Relaxed structures from a DFT study of the coincidence interface of Al3Sc(111) with Si-terminated 3C-SiC(111)

They can include metastable forms and reference structures, such as a clean host or a free molecule. Learned potentials proposed many of the starting structures, and made any amorphous part.

A slab (Al72C52Sc24Si52), relaxed in r2SCAN with the first 42 atoms held:
200
Lattice="11.5584 0 0 -5.7792 10.0099 0 0 0 35.0515" pbc="T T F"
Si 0.039 0.011 14.04
Si 3.166 0.738 14.03
Si 6.247 1.494 14.04
Si 0.934 3.042 14.043
Si 7.133 4.646 14.043
Si -1.353 5.386 14.04
Si -3.546 7.731 14.03
Si -0.467 8.432 14.03
Si 2.645 9.213 14.043
Si 9.35 2.297 14.081
Si 4.047 3.822 14.073
Si 1.764 6.127 14.073
Si 4.901 6.952 14.073
C 1.39 1.29 14.615
C 4.519 2.018 14.613
C -3.136 5.917 14.615
C -0.034 6.62 14.613
C 6.227 8.262 14.613
C -2.209 8.97 14.55
C 0.899 9.693 14.615
C 9.83 0.523 14.729
C 7.573 2.768 14.729
C -0.912 3.6 14.729
C 2.263 4.311 14.726
C 5.369 5.163 14.726
C 3.079 7.427 14.726
Al 1.865 1.313 16.642
Al 10.679 1.352 16.627
Al 4.756 1.57 16.612
Al 7.867 1.618 16.627
Al -2.055 3.921 16.627
Sc 6.381 3.928 16.637
Sc 0.688 4.052 16.637
Al -3.393 6.317 16.642
Al -0.542 6.639 16.612
Al 6.497 8.692 16.612
Sc 3.642 8.92 16.637
Al 0.681 9.271 16.642
Al 3.391 4.073 16.731
Al 5.012 6.259 16.731
Al 2.309 6.569 16.731
Sc -2.209 8.97 16.747
Si 9.376 2.3 6.258
Si -0.458 8.453 6.257
Si 0.901 3.083 6.407
Si 4.006 3.857 6.365
Si 4.921 6.897 6.378
Si -3.54 7.686 6.396
Si 3.126 0.724 6.906
Si 6.233 1.524 6.865
Si 7.116 4.593 6.912
Si -1.312 5.343 6.912
Si 1.773 6.131 6.911
Si 2.69 9.227 6.855
Si -5.751 9.97 6.909
C 9.817 0.483 7.113
C 1.35 1.27 7.112
C 4.446 2.025 7.106
C 7.561 2.804 7.113
C -0.872 3.578 7.118
C 2.24 4.366 7.121
C 5.367 5.116 7.121
C -3.091 5.869 7.114
C -0.004 6.653 7.115
C 3.106 7.421 7.111
C 6.239 8.194 7.113
C -2.216 8.964 7.111
C 0.92 9.75 7.105
Si -0.875 3.588 9.035
Si 2.232 4.365 9.039
Si 5.352 5.116 9.037
Si 6.241 8.204 9.037
Si -2.215 8.973 9.024
Si 9.801 0.498 9.057
Si 1.35 1.272 9.068
Si 4.46 2.039 9.063
Si 7.571 2.803 9.065
Si -3.107 5.886 9.071
Si 0.009 6.659 9.066
Si 3.136 7.425 9.068
Si 0.905 9.737 9.055
C 4.912 0.233 9.644
C -0.432 1.796 9.642
C 2.679 2.571 9.643
C 6.677 6.406 9.647
C -1.773 7.174 9.632
C 8.032 1.013 9.654
C 5.783 3.318 9.661
C 8.898 4.08 9.66
C 0.458 4.863 9.666
C 3.582 5.632 9.653
C 1.349 7.941 9.654
C 4.462 8.704 9.659
C -3.986 9.484 9.651
Si 4.912 0.231 11.54
Si -1.777 7.176 11.541
Si -3.982 9.491 11.539
Si 8.028 1.014 11.556
Si -0.434 1.795 11.552
Si 2.687 2.562 11.555
Si 5.79 3.309 11.557
Si 8.9 4.083 11.555
Si 0.447 4.867 11.554
Si 3.576 5.632 11.561
Si 6.676 6.411 11.553
Si 1.344 7.937 11.558
Si 4.471 8.716 11.556
C 0.016 0.011 12.139
C 3.135 0.77 12.123
C 6.258 1.512 12.142
C -1.342 5.37 12.14
C -3.555 7.689 12.127
C -0.428 8.442 12.127
C 9.352 2.296 12.176
C 0.894 3.081 12.155
C 4.021 3.842 12.17
C 7.116 4.592 12.153
C 1.796 6.138 12.168
C 4.898 6.919 12.171
C 2.699 9.226 12.154
Al 0.627 2.313 18.982
Sc 3.478 2.3 18.98
Al 6.43 2.313 18.972
Sc 9.35 2.297 19.007
Al 7.918 4.745 18.981
Al -0.734 4.818 18.972
Al 2.075 4.802 19.042
Al 5.039 4.754 19.042
Sc 6.504 7.22 18.98
Al -2.154 7.304 19.037
Al 3.598 7.345 19.042
Sc 0.73 7.381 18.98
Al -3.679 9.756 19.037
Al 2.166 9.843 18.982
Al 5.017 9.77 18.972
Al -0.792 9.851 19.037
Sc 0.667 0.624 21.343
Sc 6.464 0.643 21.343
Sc -2.198 5.623 21.343
Al 3.556 0.622 21.383
Al 9.351 0.619 21.37
Al -0.756 3.137 21.37
Al 2.104 3.135 21.368
Al 5.005 3.128 21.377
Al 7.896 3.134 21.37
Al 0.684 5.643 21.377
Sc 3.571 5.633 21.362
Al 6.468 5.612 21.368
Al -3.641 8.126 21.383
Al 5.023 8.129 21.378
Al -0.762 8.152 21.383
Al 2.14 8.153 21.368
Al -0.766 1.459 23.738
Al 2.123 1.458 23.742
Al 5.013 1.464 23.74
Al 7.903 1.467 23.739
Al -2.205 3.965 23.738
Al 3.569 3.961 23.741
Al -3.648 6.468 23.742
Al -0.761 6.469 23.74
Al 2.123 6.471 23.741
Al 5.02 6.468 23.741
Al -5.098 8.967 23.74
Al 0.678 8.975 23.742
Sc 0.681 3.963 23.751
Sc 6.463 3.966 23.751
Sc -2.209 8.97 23.761
Sc 3.569 8.972 23.751
Sc 3.57 2.297 26.08
Sc 9.35 2.297 26.083
Sc 0.681 7.302 26.08
Sc 6.46 7.301 26.08
Al 0.681 2.325 26.168
Al 6.46 2.326 26.165
Al -0.738 4.785 26.165
Al 2.099 4.784 26.166
Al 5.042 4.784 26.166
Al 7.88 4.785 26.168
Al -2.208 7.331 26.168
Al 3.571 7.333 26.167
Al -3.629 9.79 26.168
Al -0.789 9.79 26.168
Al 2.151 9.79 26.168
Al 4.99 9.789 26.166
Sc 0.68 0.629 28.455
Sc 6.461 0.629 28.455
Sc -2.209 5.633 28.455
Sc 3.571 5.634 28.454
Al 3.57 0.604 28.605
Al 9.349 0.604 28.604
Al -0.742 3.143 28.605
Al 2.106 3.142 28.604
Al 5.037 3.144 28.602
Al 7.884 3.144 28.605
Al 0.682 5.608 28.602
Al 6.461 5.611 28.604
Al -3.632 8.147 28.605
Al -0.785 8.149 28.604
Al 2.145 8.148 28.604
Al 4.993 8.148 28.602

A slab (Al72C52Sc24Si52), relaxed in r2SCAN with the first 42 atoms held:
200
Lattice="11.5584 0 0 -5.7792 10.0099 0 0 0 35.3472" pbc="T T F"
Si 0.039 0.011 16.731
Si 3.167 0.738 16.721
Si 6.248 1.494 16.731
Si 0.935 3.042 16.735
Si 7.134 4.646 16.735
Si -1.352 5.386 16.731
Si -3.545 7.731 16.721
Si -0.466 8.432 16.721
Si 2.646 9.213 16.735
Si 9.351 2.297 16.772
Si 4.048 3.822 16.764
Si 1.765 6.127 16.764
Si 4.902 6.952 16.764
C -2.208 8.97 17.241
C 1.391 1.291 17.306
C 4.52 2.018 17.304
C -3.135 5.917 17.306
C -0.034 6.62 17.304
C 6.228 8.263 17.304
C 0.9 9.693 17.306
C 9.831 0.523 17.42
C 7.574 2.768 17.42
C -0.911 3.6 17.42
C 2.264 4.312 17.417
C 5.37 5.163 17.417
C 3.08 7.427 17.417
Al 1.866 1.313 19.333
Al 10.68 1.353 19.319
Al 4.757 1.57 19.303
Al 7.868 1.618 19.319
Al -2.054 3.921 19.319
Sc 6.382 3.928 19.328
Sc 0.689 4.053 19.328
Al -3.392 6.317 19.333
Al -0.541 6.639 19.303
Al 6.498 8.692 19.303
Sc 3.643 8.921 19.328
Al 0.682 9.271 19.333
Al 3.392 4.073 19.422
Al 5.013 6.259 19.422
Al 2.31 6.569 19.422
Sc -2.208 8.97 19.438
Sc 9.351 2.297 6.282
Al 6.472 2.161 6.633
Al -0.887 4.858 6.633
Al 5.129 9.883 6.633
Al 0.716 2.367 6.676
Al 7.829 4.794 6.676
Al -2.351 7.315 6.676
Al -0.702 9.674 6.676
Al 2.171 9.74 6.676
Al -3.57 9.922 6.676
Al 5.055 4.675 6.846
Al 2 4.829 6.846
Al 3.66 7.397 6.846
Sc 3.715 2.244 7.261
Sc 0.564 7.205 7.261
Sc 6.436 7.453 7.261
Si 9.351 2.297 9.09
Si 6.231 1.579 9.18
Si 0.903 3.022 9.212
Si 7.168 4.629 9.212
Si -1.27 5.359 9.18
Si 2.644 9.25 9.212
Si 5.754 9.964 9.18
Si 3.033 0.664 9.268
Si 4.034 3.906 9.299
Si 1.844 6.097 9.299
Si 4.836 6.898 9.299
Si -3.413 7.652 9.268
Si -0.463 8.585 9.268
C 9.776 0.48 9.84
C 4.398 2.044 9.786
C 7.564 2.837 9.84
C -0.847 3.574 9.84
C 0.049 6.714 9.786
C 6.268 8.144 9.786
C 1.302 1.221 9.877
C 2.243 4.33 9.896
C 5.364 5.135 9.896
C -3.03 5.874 9.877
C 3.107 7.436 9.896
C -2.208 8.97 9.925
C 0.885 9.806 9.877
Si 9.794 0.499 11.719
Si 4.429 2.041 11.714
Si 7.572 2.812 11.719
Si -0.872 3.58 11.719
Si 0.031 6.688 11.714
Si 6.254 8.173 11.714
Si 1.319 1.256 11.753
Si 2.229 4.348 11.776
Si 5.357 5.114 11.776
Si -3.069 5.872 11.753
Si 3.129 7.439 11.776
Si -2.208 8.97 11.787
Si 0.906 9.773 11.753
C 4.899 0.259 12.347
C 5.78 3.309 12.342
C 0.454 4.884 12.342
C -1.747 7.171 12.347
C 4.481 8.708 12.342
C -3.996 9.471 12.347
C 8.028 1.022 12.352
C -0.442 1.789 12.352
C 2.664 2.551 12.353
C 8.908 4.08 12.352
C 3.572 5.634 12.373
C 6.695 6.389 12.353
C 1.355 7.961 12.353
Si 4.909 0.246 14.234
Si 8.029 1.018 14.238
Si -0.439 1.792 14.238
Si 2.683 2.552 14.245
Si 5.79 3.303 14.238
Si 8.904 4.082 14.238
Si 0.444 4.878 14.238
Si 6.685 6.406 14.245
Si -1.763 7.17 14.234
Si 1.347 7.944 14.245
Si 4.48 8.72 14.238
Si -3.989 9.486 14.234
Si 3.572 5.634 14.262
C 0.017 0.011 14.841
C 3.13 0.765 14.826
C 6.258 1.514 14.841
C 0.892 3.086 14.848
C 7.117 4.587 14.848
C -1.34 5.367 14.841
C -3.55 7.686 14.826
C -0.424 8.45 14.826
C 2.705 9.228 14.848
C 9.351 2.297 14.876
C 4.021 3.838 14.868
C 1.792 6.142 14.868
C 4.902 6.92 14.868
Al 0.628 2.314 21.664
Sc 3.478 2.301 21.668
Al 6.431 2.311 21.656
Sc 9.351 2.297 21.695
Al 7.918 4.744 21.664
Al -0.736 4.819 21.656
Al 2.075 4.802 21.727
Al 5.04 4.754 21.727
Sc 6.504 7.219 21.668
Al -2.154 7.303 21.721
Al 3.6 7.346 21.727
Sc 0.733 7.381 21.668
Al -3.679 9.757 21.721
Al 2.168 9.843 21.664
Al 5.019 9.772 21.656
Al -0.791 9.851 21.721
Sc 0.666 0.626 24.022
Sc 6.466 0.644 24.022
Al 9.354 0.616 24.046
Al -0.753 3.14 24.046
Al 2.099 3.139 24.044
Al 7.893 3.135 24.046
Sc -2.197 5.622 24.022
Sc 3.572 5.634 24.041
Al 6.469 5.606 24.044
Al 2.147 8.157 24.044
Al 3.556 0.619 24.062
Al 5.011 3.13 24.056
Al 0.684 5.639 24.056
Al -3.637 8.128 24.062
Al 5.02 8.132 24.056
Al -0.764 8.154 24.062
Sc 0.681 3.964 26.399
Sc 6.463 3.966 26.399
Sc -2.208 8.97 26.415
Sc 3.57 8.972 26.399
Al -0.743 1.448 26.456
Al 2.099 1.447 26.466
Al 5.039 1.452 26.463
Al 7.883 1.454 26.456
Al -2.204 3.99 26.456
Al 3.57 3.992 26.464
Al -3.625 6.451 26.466
Al -0.784 6.454 26.463
Al 2.15 6.456 26.464
Al 4.995 6.453 26.464
Al -5.099 8.996 26.463
Al 0.682 9.003 26.466
Sc 3.572 2.296 28.75
Sc 9.351 2.297 28.746
Sc 0.68 7.302 28.75
Sc 6.462 7.303 28.75
Al 0.683 2.275 28.913
Al 6.461 2.279 28.912
Al -0.778 4.809 28.912
Al 2.143 4.809 28.916
Al 5 4.808 28.916
Al 7.925 4.811 28.913
Al -2.208 7.28 28.921
Al 3.572 7.284 28.916
Al -3.671 9.816 28.921
Al -0.744 9.815 28.921
Al 2.107 9.815 28.913
Al 5.032 9.813 28.912

A periodic cell (Al72C52Sc24Si52), relaxed in r2SCAN with the first 42 atoms held:
200
Lattice="11.5584 0 0 -5.7792 10.0099 0 -5.7792 3.3366 24.418" pbc="T T T"
Sc 0.602 0.591 0.978
Al 3.724 0.584 0.969
Sc 6.467 0.716 0.978
Al 2.386 2.98 0.984
Al 5.238 3.302 0.954
Al 0.718 5.356 0.954
Sc -2.137 5.584 0.978
Al 6.461 5.935 0.984
Al -0.879 8.026 0.969
Al 1.865 7.986 0.984
Al 4.756 8.243 0.954
Al -3.691 8.291 0.969
Al 9.17 0.736 1.073
Al -0.767 2.922 1.073
Al 8.088 3.233 1.073
Sc 3.571 5.634 1.089
Si 4.047 3.822 22.833
Si -4.425 4.646 22.803
Si -1.353 5.386 22.8
Si 1.764 6.127 22.833
Si -6.657 6.952 22.833
Si -3.546 7.731 22.79
Si -0.467 8.432 22.79
Si -8.914 9.213 22.803
Si -5.741 10.021 22.8
Si -2.613 10.748 22.79
Si 0.468 11.504 22.8
Si -7.988 12.307 22.84
Si -4.845 13.052 22.803
C -2.209 8.97 23.31
C -3.136 5.917 23.374
C -0.034 6.62 23.373
C -5.331 8.262 23.373
C 0.899 9.693 23.374
C -4.389 11.3 23.374
C -1.26 12.028 23.373
C -0.912 3.6 23.489
C 2.263 4.311 23.486
C -6.189 5.163 23.486
C 3.079 7.427 23.486
C -7.508 10.533 23.489
C -9.764 12.778 23.489
Al 2.142 1.411 3.317
Al 5.041 1.482 3.305
Sc 0.726 3.883 3.317
Sc 6.509 4.045 3.317
Al -0.76 6.436 3.305
Al -3.617 6.508 3.317
Al -5.128 8.983 3.305
Sc -2.209 8.97 3.345
Al 0.628 8.982 3.317
Sc 3.477 8.972 3.317
Al -0.74 1.418 3.373
Al 7.854 1.465 3.373
Al -2.181 4.008 3.373
Al 3.624 3.965 3.373
Al 2.099 6.422 3.373
Al 4.989 6.514 3.373
Sc -2.209 2.297 5.672
Al 0.691 2.28 5.699
Sc 3.583 2.286 5.681
Al 6.464 2.305 5.709
Al -3.643 4.816 5.699
Al -0.759 4.793 5.709
Al 2.138 4.791 5.723
Al 5.016 4.815 5.723
Sc -5.094 7.318 5.681
Al -2.211 7.293 5.704
Sc 0.665 7.297 5.681
Al 3.557 7.295 5.723
Al -6.551 9.803 5.709
Al -3.66 9.811 5.704
Al -0.755 9.807 5.704
Al 2.106 9.805 5.699
Al -0.766 3.14 8.037
Al 7.898 3.125 8.037
Al 3.579 10.636 8.037
Al 2.134 3.141 8.075
Al 5.011 3.123 8.083
Al 0.676 5.642 8.083
Sc 3.571 5.634 8.126
Al 6.448 5.635 8.075
Sc -2.225 5.653 8.096
Al -3.663 8.14 8.08
Al -0.762 8.126 8.08
Al 2.131 8.124 8.075
Al 5.025 8.137 8.083
Sc -5.073 10.643 8.096
Al -2.201 10.645 8.08
Sc 0.673 10.614 8.096
Al 7.913 1.428 10.372
Al -0.738 1.487 10.372
Sc 6.439 3.915 10.432
Al -2.242 3.976 10.372
Sc 0.648 4.009 10.432
Sc -2.209 8.97 10.429
Sc 3.625 8.977 10.432
Al 5.022 1.436 10.476
Al 2.155 1.501 10.498
Al 3.568 3.956 10.491
Al -3.701 6.474 10.498
Al -0.79 6.475 10.476
Al 2.119 6.475 10.491
Al 5.025 6.47 10.491
Al 0.7 8.926 10.498
Al -5.078 8.989 10.476
Sc -2.209 2.297 12.569
Al 6.535 2.157 12.802
Al -0.922 4.805 12.802
Al 2.131 4.83 12.845
Al 4.987 4.789 12.845
Al -2.32 7.299 12.828
Al 3.594 7.282 12.845
Al -0.706 9.71 12.828
Al -6.459 9.939 12.802
Al -3.601 9.902 12.828
Sc 3.674 2.289 12.893
Al 0.674 2.437 12.861
Al -3.771 4.723 12.861
Sc 0.622 7.217 12.893
Sc -5.143 7.395 12.893
Al 2.251 9.741 12.861
Si -2.209 2.297 15.26
Si 0.888 3.03 15.308
Si 4.014 3.867 15.295
Si -4.391 4.612 15.308
Si -1.274 5.353 15.299
Si 1.819 6.133 15.295
Si 4.879 6.901 15.295
Si -3.467 7.646 15.281
Si -0.432 8.542 15.281
Si 2.657 9.259 15.308
Si -5.809 9.969 15.299
Si -2.726 10.722 15.281
Si 0.457 11.588 15.299
C 2.236 4.345 15.921
C 5.354 5.122 15.921
C -3.046 5.878 15.933
C 0.036 6.698 15.855
C 3.122 7.434 15.921
C -5.298 8.163 15.855
C -2.209 8.97 15.917
C 0.888 9.792 15.933
C -4.468 11.241 15.933
C -1.363 12.05 15.855
C -3.994 2.828 15.959
C -0.856 3.578 15.959
C -7.555 10.495 15.959
Si -3.989 2.81 17.825
Si -0.874 3.582 17.825
Si 2.231 4.357 17.819
Si 5.346 5.112 17.819
Si -3.076 5.877 17.819
Si 0.029 6.683 17.792
Si 3.135 7.432 17.819
Si -5.308 8.176 17.792
Si -2.209 8.97 17.81
Si 0.903 9.766 17.819
Si -7.542 10.509 17.825
Si -4.453 11.268 17.819
Si -1.347 12.052 17.792
C 2.665 2.556 18.409
C 5.774 3.313 18.415
C -2.654 4.087 18.434
C 0.459 4.885 18.415
C 3.571 5.634 18.426
C -4.87 6.388 18.409
C -1.752 7.176 18.4
C 1.359 7.957 18.409
C -7.08 8.702 18.415
C -3.99 9.472 18.4
C -0.883 10.262 18.4
C 2.243 11.026 18.434
C -6.214 11.798 18.434
Si 5.784 3.307 20.311
Si -2.657 4.086 20.317
Si 0.448 4.88 20.311
Si 3.571 5.634 20.323
Si -4.877 6.403 20.31
Si -1.766 7.175 20.297
Si 1.349 7.943 20.31
Si -7.08 8.714 20.311
Si -3.985 9.485 20.297
Si -0.875 10.251 20.297
Si -9.313 11.024 20.317
Si -6.214 11.8 20.317
Si -3.098 12.565 20.31
C 0.893 3.088 20.916
C 4.017 3.84 20.933
C -4.444 4.587 20.916
C -1.339 5.371 20.906
C 1.794 6.144 20.933
C -6.658 6.917 20.933
C -3.552 7.685 20.887
C -0.424 8.45 20.887
C 2.705 9.226 20.916
C -5.761 10.016 20.906
C -2.65 10.776 20.887
C 0.473 11.523 20.906
C -7.988 12.307 20.944

A slab (Al72C52Sc24Si52, net moment 1 μB), relaxed in r2SCAN with the first 42 atoms held:
200
Lattice="11.5584 0 0 -5.7792 10.0099 0 0 0 35.0515" pbc="T T F"
Si 0.038 0.011 14.04
Si 3.166 0.738 14.03
Si 6.247 1.494 14.04
Si 0.934 3.042 14.043
Si 7.133 4.646 14.043
Si -1.353 5.386 14.04
Si -3.546 7.731 14.03
Si -0.467 8.432 14.03
Si 2.645 9.213 14.043
Si 9.35 2.297 14.081
Si 4.047 3.822 14.073
Si 1.764 6.127 14.073
Si 4.901 6.952 14.073
C 1.39 1.291 14.615
C 4.519 2.018 14.613
C -3.136 5.917 14.615
C -0.035 6.62 14.613
C 6.227 8.263 14.613
C -2.209 8.97 14.55
C 0.899 9.693 14.615
C 9.83 0.523 14.729
C 7.573 2.768 14.729
C -0.912 3.6 14.729
C 2.263 4.312 14.726
C 5.369 5.163 14.726
C 3.079 7.427 14.726
Al 1.865 1.313 16.642
Al 10.679 1.353 16.627
Al 4.756 1.57 16.612
Al 7.867 1.618 16.627
Al -2.055 3.921 16.627
Sc 6.381 3.928 16.637
Sc 0.688 4.053 16.637
Al -3.393 6.317 16.642
Al -0.542 6.639 16.612
Al 6.497 8.692 16.612
Sc 3.642 8.921 16.637
Al 0.681 9.271 16.642
Al 3.391 4.073 16.731
Al 5.012 6.259 16.731
Al 2.309 6.569 16.731
Sc -2.209 8.97 16.747
Si 3.125 0.757 6.574
Si 6.237 1.526 6.575
Si 9.35 2.297 6.58
Si 0.9 3.071 6.575
Si 4.01 3.836 6.575
Si 7.125 4.602 6.575
Si -1.32 5.379 6.575
Si 1.795 6.152 6.575
Si 4.908 6.913 6.575
Si -3.542 7.686 6.574
Si -0.43 8.458 6.574
Si 2.687 9.228 6.575
Si -5.763 9.997 6.575
C 1.348 1.275 7.15
C 4.458 2.041 7.15
C -3.102 5.889 7.15
C 0.015 6.662 7.15
C 6.239 8.199 7.15
C -2.209 8.97 7.145
C 0.907 9.738 7.15
C 9.799 0.502 7.153
C 7.571 2.806 7.153
C -0.879 3.583 7.153
C 2.233 4.356 7.153
C 5.346 5.114 7.153
C 3.133 7.431 7.153
Si -2.209 8.97 9.047
Si 9.8 0.502 9.054
Si 1.349 1.276 9.052
Si 4.459 2.039 9.052
Si 7.57 2.805 9.054
Si -0.879 3.584 9.054
Si 2.234 4.356 9.056
Si 5.345 5.115 9.056
Si -3.103 5.888 9.052
Si 0.013 6.662 9.052
Si 3.132 7.43 9.056
Si 6.239 8.2 9.052
Si 0.908 9.737 9.052
C 4.908 0.242 9.644
C -1.768 7.171 9.644
C -3.987 9.488 9.644
C 8.024 1.01 9.656
C -0.431 1.793 9.656
C 2.681 2.563 9.657
C 5.791 3.318 9.658
C 8.898 4.089 9.656
C 0.455 4.868 9.658
C 3.571 5.634 9.664
C 6.675 6.398 9.657
C 1.357 7.94 9.657
C 4.465 8.715 9.658
Si 4.91 0.235 11.539
Si -1.775 7.173 11.539
Si -3.982 9.493 11.539
Si 8.024 1.012 11.551
Si -0.433 1.792 11.551
Si 2.688 2.557 11.553
Si 5.794 3.31 11.554
Si 8.9 4.087 11.551
Si 0.446 4.87 11.554
Si 3.571 5.634 11.563
Si 6.676 6.407 11.553
Si 1.348 7.937 11.553
Si 4.471 8.721 11.554
C 0.017 0.01 12.144
C 3.135 0.768 12.128
C 6.256 1.513 12.144
C -1.341 5.368 12.144
C -3.556 7.689 12.128
C -0.426 8.444 12.128
C 9.35 2.297 12.176
C 0.894 3.084 12.157
C 4.022 3.842 12.173
C 7.117 4.591 12.157
C 1.793 6.138 12.173
C 4.896 6.921 12.173
C 2.701 9.227 12.157
Al 0.627 2.313 18.981
Sc 3.478 2.3 18.98
Al 6.43 2.314 18.972
Sc 9.35 2.297 19.008
Al 7.918 4.745 18.981
Al -0.734 4.818 18.972
Al 2.075 4.802 19.042
Al 5.039 4.754 19.042
Sc 6.504 7.22 18.98
Al -2.154 7.304 19.037
Al 3.598 7.345 19.042
Sc 0.73 7.381 18.98
Al -3.679 9.757 19.037
Al 2.166 9.843 18.981
Al 5.016 9.77 18.972
Al -0.792 9.851 19.037
Sc 0.667 0.625 21.343
Sc 6.464 0.643 21.343
Sc -2.198 5.623 21.343
Al 3.556 0.623 21.383
Al 9.352 0.62 21.37
Al -0.757 3.137 21.37
Al 2.104 3.135 21.368
Al 5.005 3.128 21.378
Al 7.896 3.134 21.37
Al 0.684 5.644 21.378
Sc 3.571 5.634 21.363
Al 6.468 5.613 21.368
Al -3.641 8.127 21.383
Al 5.023 8.129 21.378
Al -0.762 8.152 21.383
Al 2.14 8.153 21.368
Al -0.767 1.46 23.739
Al 2.123 1.458 23.742
Al 5.013 1.464 23.74
Al 7.904 1.467 23.739
Al -2.205 3.965 23.739
Al 3.569 3.961 23.742
Al -3.648 6.468 23.742
Al -0.762 6.469 23.74
Al 2.123 6.471 23.742
Al 5.019 6.469 23.742
Al -5.098 8.968 23.74
Al 0.678 8.975 23.742
Sc 0.68 3.963 23.75
Sc 6.463 3.966 23.75
Sc -2.209 8.97 23.76
Sc 3.569 8.972 23.75
Sc 3.57 2.297 26.08
Sc 9.35 2.297 26.083
Sc 0.681 7.303 26.08
Sc 6.461 7.302 26.08
Al 0.681 2.326 26.168
Al 6.46 2.327 26.166
Al -0.738 4.785 26.166
Al 2.098 4.784 26.167
Al 5.043 4.784 26.167
Al 7.88 4.785 26.168
Al -2.208 7.331 26.168
Al 3.571 7.334 26.167
Al -3.628 9.79 26.168
Al -0.789 9.79 26.168
Al 2.151 9.79 26.168
Al 4.99 9.789 26.166
Sc 0.68 0.628 28.455
Sc 6.46 0.63 28.455
Sc -2.207 5.633 28.455
Sc 3.571 5.634 28.453
Al 3.569 0.604 28.605
Al 9.349 0.604 28.605
Al -0.742 3.143 28.605
Al 2.105 3.142 28.603
Al 5.036 3.145 28.605
Al 7.884 3.144 28.605
Al 0.682 5.609 28.605
Al 6.462 5.61 28.603
Al -3.632 8.147 28.605
Al -0.784 8.15 28.605
Al 2.145 8.149 28.603
Al 4.993 8.148 28.605
